Relaxed crystal structures

La5Pb3O (I4/mcm), relaxed in r2SCAN:
{"group": "I4/mcm", "cell": {"a": 8.823, "c": 14.629}, "sites": [["Pb", "4a", 0, 0, 0.25], ["Pb", "8h", 0.1471, 0.6471, 0], ["O", "4b", 0, 0.5, 0.25], ["La", "4c", 0, 0, 0], ["La", "16l", 0.1505, 0.6505, 0.3499]]}

KLiTh2O5 (I4/mcm), relaxed in r2SCAN:
{"group": "I4/mcm", "cell": {"a": 6.815, "c": 11.343}, "sites": [["K", "4a", 0, 0, 0.25], ["Th", "8h", 0.1745, 0.6745, 0], ["Li", "4b", 0, 0.5, 0.25], ["O", "4c", 0, 0, 0], ["O", "16l", 0.1401, 0.6401, 0.3783]]}

KLiRh2Pb5 (I4/mcm), relaxed in r2SCAN:
{"group": "I4/mcm", "cell": {"a": 7.407, "c": 17.265}, "sites": [["K", "4a", 0, 0, 0.25], ["Rh", "8h", 0.1416, 0.6416, 0], ["Li", "4b", 0, 0.5, 0.25], ["Pb", "4c", 0, 0, 0], ["Pb", "16l", 0.1538, 0.6538, 0.3932]]}

KNaRh2Sn5 (I4/mcm), relaxed in r2SCAN:
{"group": "I4/mcm", "cell": {"a": 7.159, "c": 18.104}, "sites": [["K", "4a", 0, 0, 0.25], ["Rh", "8h", 0.1436, 0.6436, 0], ["Na", "4b", 0, 0.5, 0.25], ["Sn", "4c", 0, 0, 0], ["Sn", "16l", 0.1541, 0.6541, 0.4004]]}

RbMo2HgSb5 (I4/mcm), relaxed in r2SCAN:
{"group": "I4/mcm", "cell": {"a": 7.162, "c": 20.089}, "sites": [["Rb", "4a", 0, 0, 0.25], ["Mo", "8h", 0.1419, 0.6419, 0], ["Hg", "4b", 0, 0.5, 0.25], ["Sb", "4c", 0, 0, 0], ["Sb", "16l", 0.1527, 0.6527, 0.4031]]}

RbRh2HgSn5 (I4/mcm), relaxed in r2SCAN:
{"group": "I4/mcm", "cell": {"a": 7.298, "c": 17.58}, "sites": [["Rb", "4a", 0, 0, 0.25], ["Rh", "8h", 0.1408, 0.6408, 0], ["Hg", "4b", 0, 0.5, 0.25], ["Sn", "4c", 0, 0, 0], ["Sn", "16l", 0.1529, 0.6529, 0.4013]]}

KRh2HgPb5 (I4/mcm), relaxed in r2SCAN:
{"group": "I4/mcm", "cell": {"a": 7.528, "c": 17.996}, "sites": [["K", "4a", 0, 0, 0.25], ["Rh", "8h", 0.1358, 0.6358, 0], ["Hg", "4b", 0, 0.5, 0.25], ["Pb", "4c", 0, 0, 0], ["Pb", "16l", 0.1559, 0.6559, 0.4008]]}

KIr2HgPb5 (I4/mcm), relaxed in r2SCAN:
{"group": "I4/mcm", "cell": {"a": 7.661, "c": 17.782}, "sites": [["K", "4a", 0, 0, 0.25], ["Ir", "8h", 0.1354, 0.6354, 0], ["Hg", "4b", 0, 0.5, 0.25], ["Pb", "4c", 0, 0, 0], ["Pb", "16l", 0.1564, 0.6564, 0.4017]]}

Na2BaCrO5 (I4/mcm), relaxed in r2SCAN:
{"group": "I4/mcm", "cell": {"a": 7.028, "c": 10.779}, "sites": [["Ba", "4a", 0, 0, 0.25], ["Na", "8h", 0.2121, 0.7121, 0], ["Cr", "4b", 0, 0.5, 0.25], ["O", "4c", 0, 0, 0], ["O", "16l", 0.1353, 0.6353, 0.3377]]}

CaAg2CrO5 (I4/mcm), relaxed in PBEsol:
{"group": "I4/mcm", "cell": {"a": 6.101, "c": 13.244}, "sites": [["Ca", "4a", 0, 0, 0.25], ["Ag", "8h", 0.263, 0.763, 0], ["Cr", "4b", 0, 0.5, 0.25], ["O", "4c", 0, 0, 0], ["O", "16l", 0.1557, 0.6557, 0.323]]}

LaAg2VO5 (I4/mcm), relaxed in PBEsol:
{"group": "I4/mcm", "cell": {"a": 6.408, "c": 12.488}, "sites": [["La", "4a", 0, 0, 0.25], ["Ag", "8h", 0.2418, 0.7418, 0], ["V", "4b", 0, 0.5, 0.25], ["O", "4c", 0, 0, 0], ["O", "16l", 0.1568, 0.6568, 0.3252]]}
